Relaxed structures from a DFT study of BOC(CF3)(CHC(CF3)(O)) adsorbed on Ir(211)

They can include metastable forms and reference structures, such as a clean host or a free molecule. Learned potentials proposed many of the starting structures, and made any amorphous part.

A slab (BC5F6HIr120O2), relaxed in rev-vdW-DF2 with the first 60 atoms held:
135
Lattice="13.643 0 0 -2.7286 13.3674 0 0 0 27.5" pbc="T T F"
Ir 6.822 0 6
Ir -0.273 1.337 6
Ir 6.276 2.674 6
Ir -0.819 4.01 6
Ir 5.73 5.347 6
Ir -1.364 6.684 6
Ir 5.184 8.02 6
Ir -1.91 9.357 6
Ir 4.639 10.694 6
Ir -2.456 12.031 6
Ir 2.183 0.446 6.788
Ir 8.732 1.782 6.788
Ir 1.637 3.119 6.788
Ir 8.186 4.456 6.788
Ir 1.091 5.792 6.788
Ir 7.64 7.129 6.788
Ir 0.546 8.466 6.788
Ir 7.094 9.803 6.788
Ir 0 11.139 6.788
Ir 6.549 12.476 6.788
Ir 11.187 0.891 7.575
Ir 4.093 2.228 7.575
Ir 10.642 3.565 7.575
Ir 3.547 4.901 7.575
Ir 10.096 6.238 7.575
Ir 3.002 7.575 7.575
Ir 9.55 8.912 7.575
Ir 2.456 10.248 7.575
Ir 9.004 11.585 7.575
Ir 1.91 12.922 7.575
Ir 0 0 8.363
Ir 6.549 1.337 8.363
Ir -0.546 2.674 8.363
Ir 6.003 4.01 8.363
Ir -1.091 5.347 8.363
Ir 5.457 6.684 8.363
Ir -1.637 8.02 8.363
Ir 4.912 9.357 8.363
Ir -2.183 10.694 8.363
Ir 4.366 12.031 8.363
Ir 9.004 0.446 9.151
Ir 1.91 1.782 9.151
Ir 8.459 3.119 9.151
Ir 1.364 4.456 9.151
Ir 7.913 5.792 9.151
Ir 0.819 7.129 9.151
Ir 7.367 8.466 9.151
Ir 0.273 9.803 9.151
Ir 6.822 11.139 9.151
Ir -0.273 12.476 9.151
Ir 4.366 0.891 9.938
Ir 10.914 2.228 9.938
Ir 3.82 3.565 9.938
Ir 10.369 4.901 9.938
Ir 3.274 6.238 9.938
Ir 9.823 7.575 9.938
Ir 2.729 8.912 9.938
Ir 9.277 10.248 9.938
Ir 2.183 11.585 9.938
Ir 8.732 12.922 9.938
Ir 13.346 1.334 10.719
Ir 6.25 2.661 10.706
Ir 12.8 4.009 10.72
Ir 5.705 5.342 10.73
Ir 12.274 6.68 10.705
Ir 5.154 8.027 10.698
Ir 11.708 9.351 10.718
Ir 4.608 10.692 10.715
Ir 11.162 12.026 10.719
Ir 4.066 13.364 10.719
Ir 2.148 0.441 11.448
Ir -0.036 11.129 11.45
Ir 8.693 1.781 11.457
Ir 1.607 3.119 11.461
Ir 8.143 4.455 11.473
Ir 1.071 5.786 11.458
Ir 7.602 7.11 11.473
Ir 0.518 8.456 11.452
Ir 7.054 9.79 11.455
Ir 6.511 12.47 11.45
Ir 10.126 6.245 12.237
Ir 11.192 0.894 12.257
Ir 4.099 2.253 12.286
Ir 10.643 3.572 12.261
Ir 3.537 4.894 12.309
Ir 3.015 7.547 12.298
Ir 9.555 8.905 12.26
Ir 2.46 10.238 12.264
Ir 9.005 11.585 12.254
Ir 1.912 12.931 12.255
Ir 6.546 1.345 13.132
Ir 13.087 2.671 13.137
Ir 11.991 8.022 13.137
Ir 4.912 9.353 13.115
Ir 11.451 10.693 13.141
Ir 4.36 12.03 13.142
Ir 10.905 13.366 13.147
Ir 5.99 3.988 13.248
Ir 12.546 5.352 13.155
Ir 5.436 6.694 13.181
Ir 8.985 0.435 13.778
Ir 1.873 1.758 13.768
Ir 8.458 3.095 13.792
Ir 1.318 4.452 13.781
Ir 0.768 7.139 13.781
Ir 7.364 8.49 13.781
Ir 0.243 9.797 13.771
Ir 6.798 11.14 13.777
Ir -0.307 12.463 13.767
Ir 7.905 5.782 13.878
Ir 4.259 0.824 14.493
Ir 10.821 2.199 14.501
Ir 3.712 3.475 14.546
Ir 10.276 4.878 14.502
Ir 9.726 7.557 14.499
Ir 2.611 8.935 14.502
Ir 9.18 10.24 14.499
Ir 2.067 11.565 14.494
Ir 8.635 12.9 14.499
Ir 3.191 6.285 14.622
B 6.051 5.472 14.844
O 5.571 5.538 16.149
C 4.438 6.375 16.278
F 5.933 8.257 16.462
O 3.374 3.468 16.571
C 3.154 5.852 16.783
C 4.875 7.644 17.024
F 3.87 8.559 17.124
C 2.962 4.492 17.177
H 2.575 6.574 17.365
F 0.859 4.666 18.234
F 5.23 7.313 18.29
C 2.129 4.233 18.445
F 2.091 2.937 18.765
F 2.627 4.924 19.497

A slab (BC5F6HIr120O2), relaxed in rev-vdW-DF2 with the first 60 atoms held:
135
Lattice="13.643 0 0 -2.7286 13.3674 0 0 0 27.5" pbc="T T F"
Ir 6.822 0 6
Ir -0.273 1.337 6
Ir 6.276 2.674 6
Ir -0.819 4.01 6
Ir 5.73 5.347 6
Ir -1.364 6.684 6
Ir 5.184 8.02 6
Ir -1.91 9.357 6
Ir 4.639 10.694 6
Ir -2.456 12.031 6
Ir 2.183 0.446 6.788
Ir 8.732 1.782 6.788
Ir 1.637 3.119 6.788
Ir 8.186 4.456 6.788
Ir 1.091 5.792 6.788
Ir 7.64 7.129 6.788
Ir 0.546 8.466 6.788
Ir 7.094 9.803 6.788
Ir 0 11.139 6.788
Ir 6.549 12.476 6.788
Ir 11.187 0.891 7.575
Ir 4.093 2.228 7.575
Ir 10.642 3.565 7.575
Ir 3.547 4.901 7.575
Ir 10.096 6.238 7.575
Ir 3.002 7.575 7.575
Ir 9.55 8.912 7.575
Ir 2.456 10.248 7.575
Ir 9.004 11.585 7.575
Ir 1.91 12.922 7.575
Ir 0 0 8.363
Ir 6.549 1.337 8.363
Ir -0.546 2.674 8.363
Ir 6.003 4.01 8.363
Ir -1.091 5.347 8.363
Ir 5.457 6.684 8.363
Ir -1.637 8.02 8.363
Ir 4.912 9.357 8.363
Ir -2.183 10.694 8.363
Ir 4.366 12.031 8.363
Ir 9.004 0.446 9.151
Ir 1.91 1.782 9.151
Ir 8.459 3.119 9.151
Ir 1.364 4.456 9.151
Ir 7.913 5.792 9.151
Ir 0.819 7.129 9.151
Ir 7.367 8.466 9.151
Ir 0.273 9.803 9.151
Ir 6.822 11.139 9.151
Ir -0.273 12.476 9.151
Ir 4.366 0.891 9.938
Ir 10.914 2.228 9.938
Ir 3.82 3.565 9.938
Ir 10.369 4.901 9.938
Ir 3.274 6.238 9.938
Ir 9.823 7.575 9.938
Ir 2.729 8.912 9.938
Ir 9.277 10.248 9.938
Ir 2.183 11.585 9.938
Ir 8.732 12.922 9.938
Ir 13.342 1.342 10.699
Ir 6.25 2.667 10.72
Ir 12.795 4.006 10.716
Ir 5.705 5.341 10.718
Ir 12.252 6.679 10.717
Ir 5.16 8.017 10.719
Ir 11.705 9.352 10.719
Ir 4.613 10.692 10.721
Ir 11.161 12.03 10.73
Ir 4.09 13.364 10.703
Ir 2.149 0.431 11.471
Ir 8.702 1.773 11.453
Ir 1.599 3.105 11.458
Ir 8.151 4.446 11.451
Ir 1.054 5.785 11.451
Ir 7.606 7.124 11.45
Ir 0.507 8.464 11.459
Ir 7.062 9.802 11.46
Ir -0.037 11.144 11.469
Ir 6.527 12.467 11.461
Ir 1.933 12.931 12.239
Ir 11.198 0.861 12.291
Ir 4.096 2.22 12.261
Ir 10.648 3.549 12.264
Ir 3.551 4.904 12.256
Ir 10.097 6.245 12.26
Ir 3.007 7.578 12.258
Ir 9.542 8.935 12.282
Ir 2.458 10.254 12.259
Ir 8.999 11.568 12.325
Ir 6.536 1.333 13.147
Ir -0.543 2.675 13.114
Ir 5.995 4.008 13.143
Ir 12.547 5.343 13.139
Ir 5.449 6.682 13.143
Ir -1.635 8.015 13.133
Ir 4.901 9.353 13.143
Ir 11.461 10.663 13.117
Ir 13.607 0.006 13.181
Ir 4.352 12.035 13.153
Ir 8.96 0.444 13.782
Ir 1.903 1.807 13.795
Ir 8.429 3.113 13.77
Ir 1.344 4.455 13.779
Ir 7.881 5.782 13.77
Ir 0.798 7.122 13.779
Ir 7.336 8.45 13.769
Ir 0.265 9.79 13.788
Ir 6.76 11.136 13.778
Ir -0.284 12.448 13.905
Ir 4.279 0.876 14.504
Ir 10.797 2.242 14.499
Ir 3.727 3.555 14.499
Ir 10.254 4.876 14.494
Ir 3.175 6.219 14.5
Ir 9.723 7.505 14.492
Ir 2.634 8.883 14.501
Ir 2.09 11.559 14.501
Ir 9.2 10.169 14.591
Ir 8.658 12.977 14.62
B -1.987 12.718 14.998
O -2.515 12.689 16.246
C 9.791 13.14 16.394
O 10.003 10.167 16.462
C 8.823 10.758 16.616
F -0.276 1.99 16.682
C 8.7 12.228 16.66
F 6.509 10.416 17.101
C 12.558 1.056 17.222
F 7.822 8.666 17.234
H 7.861 12.627 17.239
F 11.32 1.608 17.364
C 7.76 9.997 17.417
F 13.019 0.789 18.465
F 7.94 10.237 18.744

A slab (BC5F6HIr120O2), relaxed in rev-vdW-DF2 with the first 60 atoms held:
135
Lattice="13.643 0 0 -2.7286 13.3674 0 0 0 27.5" pbc="T T F"
Ir 6.822 0 6
Ir -0.273 1.337 6
Ir 6.276 2.674 6
Ir -0.819 4.01 6
Ir 5.73 5.347 6
Ir -1.364 6.684 6
Ir 5.184 8.02 6
Ir -1.91 9.357 6
Ir 4.639 10.694 6
Ir -2.456 12.031 6
Ir 2.183 0.446 6.788
Ir 8.732 1.782 6.788
Ir 1.637 3.119 6.788
Ir 8.186 4.456 6.788
Ir 1.091 5.792 6.788
Ir 7.64 7.129 6.788
Ir 0.546 8.466 6.788
Ir 7.094 9.803 6.788
Ir 0 11.139 6.788
Ir 6.549 12.476 6.788
Ir 11.187 0.891 7.575
Ir 4.093 2.228 7.575
Ir 10.642 3.565 7.575
Ir 3.547 4.901 7.575
Ir 10.096 6.238 7.575
Ir 3.002 7.575 7.575
Ir 9.55 8.912 7.575
Ir 2.456 10.248 7.575
Ir 9.004 11.585 7.575
Ir 1.91 12.922 7.575
Ir 0 0 8.363
Ir 6.549 1.337 8.363
Ir -0.546 2.674 8.363
Ir 6.003 4.01 8.363
Ir -1.091 5.347 8.363
Ir 5.457 6.684 8.363
Ir -1.637 8.02 8.363
Ir 4.912 9.357 8.363
Ir -2.183 10.694 8.363
Ir 4.366 12.031 8.363
Ir 9.004 0.446 9.151
Ir 1.91 1.782 9.151
Ir 8.459 3.119 9.151
Ir 1.364 4.456 9.151
Ir 7.913 5.792 9.151
Ir 0.819 7.129 9.151
Ir 7.367 8.466 9.151
Ir 0.273 9.803 9.151
Ir 6.822 11.139 9.151
Ir -0.273 12.476 9.151
Ir 4.366 0.891 9.938
Ir 10.914 2.228 9.938
Ir 3.82 3.565 9.938
Ir 10.369 4.901 9.938
Ir 3.274 6.238 9.938
Ir 9.823 7.575 9.938
Ir 2.729 8.912 9.938
Ir 9.277 10.248 9.938
Ir 2.183 11.585 9.938
Ir 8.732 12.922 9.938
Ir 13.34 1.345 10.694
Ir 6.251 2.668 10.718
Ir 12.794 4.007 10.716
Ir 5.705 5.342 10.718
Ir 12.251 6.68 10.719
Ir 5.159 8.017 10.718
Ir 11.707 9.349 10.71
Ir 4.613 10.692 10.719
Ir 11.159 12.027 10.735
Ir 4.09 13.364 10.702
Ir 7.606 7.123 11.449
Ir 2.148 0.429 11.469
Ir 8.704 1.773 11.451
Ir 1.597 3.107 11.456
Ir 8.152 4.444 11.45
Ir 1.053 5.785 11.451
Ir 0.506 8.465 11.458
Ir 7.064 9.8 11.46
Ir -0.042 11.14 11.472
Ir 6.528 12.466 11.461
Ir 1.942 12.932 12.234
Ir 11.201 0.862 12.291
Ir 4.099 2.222 12.26
Ir 10.647 3.549 12.264
Ir 3.55 4.901 12.255
Ir 10.098 6.247 12.261
Ir 3.005 7.577 12.257
Ir 9.551 8.942 12.288
Ir 2.455 10.255 12.26
Ir 8.995 11.564 12.323
Ir 6.539 1.336 13.14
Ir -0.543 2.671 13.116
Ir 5.995 4.008 13.141
Ir 12.546 5.348 13.14
Ir 5.447 6.679 13.145
Ir -1.638 8.029 13.128
Ir 4.897 9.351 13.139
Ir 13.617 0.015 13.163
Ir 11.451 10.679 13.238
Ir 4.354 12.036 13.151
Ir 8.96 0.446 13.78
Ir 1.906 1.807 13.786
Ir 8.433 3.11 13.772
Ir 1.342 4.456 13.778
Ir 7.88 5.777 13.768
Ir 0.799 7.121 13.779
Ir 7.326 8.439 13.764
Ir 0.272 9.781 13.792
Ir 6.752 11.135 13.773
Ir -0.271 12.464 13.873
Ir 4.272 0.874 14.499
Ir 10.803 2.236 14.502
Ir 3.724 3.555 14.499
Ir 10.256 4.874 14.493
Ir 3.177 6.217 14.499
Ir 9.718 7.499 14.492
Ir 2.636 8.884 14.501
Ir 2.093 11.563 14.5
Ir 9.154 10.146 14.605
Ir 8.661 12.969 14.611
B -2.101 12.272 14.858
O 11.112 12.385 16.156
C 9.855 12.992 16.356
F 0.039 1.737 16.609
O 9.774 10.034 16.55
C 8.653 10.74 16.607
C 8.671 12.216 16.652
F 6.283 10.649 16.93
F 7.386 8.762 17.105
C 12.792 0.898 17.174
H 7.892 12.702 17.247
C 7.459 10.087 17.314
F 11.629 1.583 17.355
F 13.26 0.58 18.404
F 7.575 10.285 18.654

A slab (BC5F6HIr120O2), relaxed in rev-vdW-DF2 with the first 60 atoms held:
135
Lattice="13.643 0 0 -2.7286 13.3674 0 0 0 27.5" pbc="T T F"
Ir 6.822 0 6
Ir -0.273 1.337 6
Ir 6.276 2.674 6
Ir -0.819 4.01 6
Ir 5.73 5.347 6
Ir -1.364 6.684 6
Ir 5.184 8.02 6
Ir -1.91 9.357 6
Ir 4.639 10.694 6
Ir -2.456 12.031 6
Ir 2.183 0.446 6.788
Ir 8.732 1.782 6.788
Ir 1.637 3.119 6.788
Ir 8.186 4.456 6.788
Ir 1.091 5.792 6.788
Ir 7.64 7.129 6.788
Ir 0.546 8.466 6.788
Ir 7.094 9.803 6.788
Ir 0 11.139 6.788
Ir 6.549 12.476 6.788
Ir 11.187 0.891 7.575
Ir 4.093 2.228 7.575
Ir 10.642 3.565 7.575
Ir 3.547 4.901 7.575
Ir 10.096 6.238 7.575
Ir 3.002 7.575 7.575
Ir 9.55 8.912 7.575
Ir 2.456 10.248 7.575
Ir 9.004 11.585 7.575
Ir 1.91 12.922 7.575
Ir 0 0 8.363
Ir 6.549 1.337 8.363
Ir -0.546 2.674 8.363
Ir 6.003 4.01 8.363
Ir -1.091 5.347 8.363
Ir 5.457 6.684 8.363
Ir -1.637 8.02 8.363
Ir 4.912 9.357 8.363
Ir -2.183 10.694 8.363
Ir 4.366 12.031 8.363
Ir 9.004 0.446 9.151
Ir 1.91 1.782 9.151
Ir 8.459 3.119 9.151
Ir 1.364 4.456 9.151
Ir 7.913 5.792 9.151
Ir 0.819 7.129 9.151
Ir 7.367 8.466 9.151
Ir 0.273 9.803 9.151
Ir 6.822 11.139 9.151
Ir -0.273 12.476 9.151
Ir 4.366 0.891 9.938
Ir 10.914 2.228 9.938
Ir 3.82 3.565 9.938
Ir 10.369 4.901 9.938
Ir 3.274 6.238 9.938
Ir 9.823 7.575 9.938
Ir 2.729 8.912 9.938
Ir 9.277 10.248 9.938
Ir 2.183 11.585 9.938
Ir 8.732 12.922 9.938
Ir 6.796 0.002 10.706
Ir 13.341 1.33 10.729
Ir 6.247 2.676 10.711
Ir 12.797 4.005 10.723
Ir 5.708 5.346 10.718
Ir 12.254 6.68 10.718
Ir 5.16 8.018 10.717
Ir 11.705 9.351 10.717
Ir 4.617 10.69 10.712
Ir 11.162 12.028 10.725
Ir 8.697 1.772 11.449
Ir 8.152 4.452 11.448
Ir 2.151 0.437 11.456
Ir 1.597 3.109 11.457
Ir 1.053 5.786 11.456
Ir 7.61 7.135 11.458
Ir 0.512 8.463 11.459
Ir 7.053 9.808 11.478
Ir -0.041 11.133 11.469
Ir 6.51 12.462 11.485
Ir 11.198 0.869 12.297
Ir 4.094 2.231 12.26
Ir 10.648 3.556 12.262
Ir 3.552 4.904 12.261
Ir 10.101 6.249 12.255
Ir 3.006 7.572 12.26
Ir 9.557 8.941 12.283
Ir 2.456 10.247 12.262
Ir 8.99 11.584 12.279
Ir 1.91 12.923 12.263
Ir 13.626 -0.001 13.139
Ir 6.533 1.355 13.123
Ir 13.095 2.667 13.144
Ir 5.993 4.014 13.14
Ir 12.549 5.347 13.145
Ir 5.459 6.687 13.142
Ir -1.637 8.02 13.13
Ir 4.903 9.332 13.113
Ir -2.181 10.694 13.137
Ir 4.382 12.029 13.163
Ir 8.957 0.521 13.758
Ir 1.892 1.771 13.785
Ir 8.427 3.134 13.777
Ir 1.343 4.453 13.779
Ir 7.887 5.784 13.773
Ir 0.8 7.131 13.782
Ir 7.378 8.456 13.777
Ir 0.26 9.804 13.796
Ir -0.297 12.479 13.794
Ir 6.779 11.071 13.903
Ir 4.268 0.888 14.507
Ir 10.807 2.249 14.508
Ir 3.712 3.543 14.502
Ir 10.269 4.889 14.498
Ir 3.172 6.217 14.502
Ir 9.747 7.517 14.496
Ir 2.633 8.878 14.509
Ir 2.145 11.587 14.531
Ir 9.276 10.211 14.568
Ir 8.548 12.913 14.604
B 4.1 11.848 15.213
C 6.339 11.319 15.972
O 5.013 11.92 16.194
C 7.399 12.33 16.372
O 9.335 10.799 16.465
C 8.805 12.04 16.581
F 5.083 9.404 16.709
F 7.236 9.187 16.795
C 6.237 10.083 16.915
H 7.005 13.206 16.897
F 10.896 12.968 17.23
C 9.596 12.891 17.576
F 11.837 0.787 17.667
F 6.233 10.505 18.205
F 9.528 12.342 18.812
